LiIn2AsS2 (I-4m2)

This crystal was derived from AgIn2AsS2 (I-4m2; itself a constructed crystal) by replacing Ag by Li.

r2SCAN: meta-GGA DFT (VASP), gave the structure
HSE06: hybrid DFT (VASP), at the r2SCAN geometry
PBEsol: plane-wave DFT (VASP), relaxed for itself
PET-MAD-S 1.6+D3(BJ): machine-learned potential, relaxed for itself

Computing times, on virtual CPUs of a shared AMD EPYC server
Method | k-points | One run
r2SCAN (VASP) | 6×6×6 | not given
r2SCAN (GPAW) | 6×6×6 | 5.2 min on 8 CPUs
PBEsol (VASP) | 6×6×6 | not given
mBEEF (VASP) | 6×6×6 | not given
B3LYP (VASP) | 3×3×3 | not given
HSE06 (VASP) | 4×4×4 | not given
PET-MAD-S 1.6+D3(BJ) | n/a | under 1 s on 1 CPU
One run is the wall time to compute the 6-atom cell from scratch, at fixed geometry with those k-points, plus any analysis of its bands, orbitals and charges, which differs between methods. Semilocal runs correct the energies, forces and stresses of HSE06 (VASP) for a coarse k-mesh, and a single run's time leaves them out.

The formation energy's elemental references include the S8 molecule. The HSE06 k-mesh is coarse, which can put its gap about 0.1 eV off.

Tetragonal, I-4m2 (No. 119), with a = 4.142 Å, c = 17.190 Å
S 4f (1/2, 0, 0.0755)
As 2c (0, 1/2, 1/4)
Li 2a (0, 0, 0)
In 4e (0, 0, 0.3416)

Li has 4 S at 2.44 Å; In has 2 As at 2.60 and 2 S at 2.51 Å.

At 0 K, PBEsol finds no imaginary vibration at the zone centre.

Property | r2SCAN | HSE06 | PBEsol | PET-MAD-S 1.6+D3(BJ)
Band gap (eV) | 1.14 | 1.57 | 0.65 | n/a
Formation energy (eV/atom) | −0.868 | n/a | −0.666 | −0.905
Volume per atom (Å³) | 24.57 | n/a | 24.19 | 24.09
Bulk modulus (GPa) | n/a | n/a | 43 | 47
Harmonic-mean electron mass (m_e) | 0.144 | 0.152 | 0.102 | n/a
Harmonic-mean hole mass (m_e) | 0.34 | 0.36 | 0.25 | n/a
Shear modulus (GPa) | n/a | n/a | 20 | 23
Debye temperature from elasticity (K) | n/a | n/a | 246 | 263
Highest TO phonon at Γ (cm⁻¹) | n/a | n/a | 377 | 382

In r2SCAN the gap is direct; the valence edge is mainly As p and S p.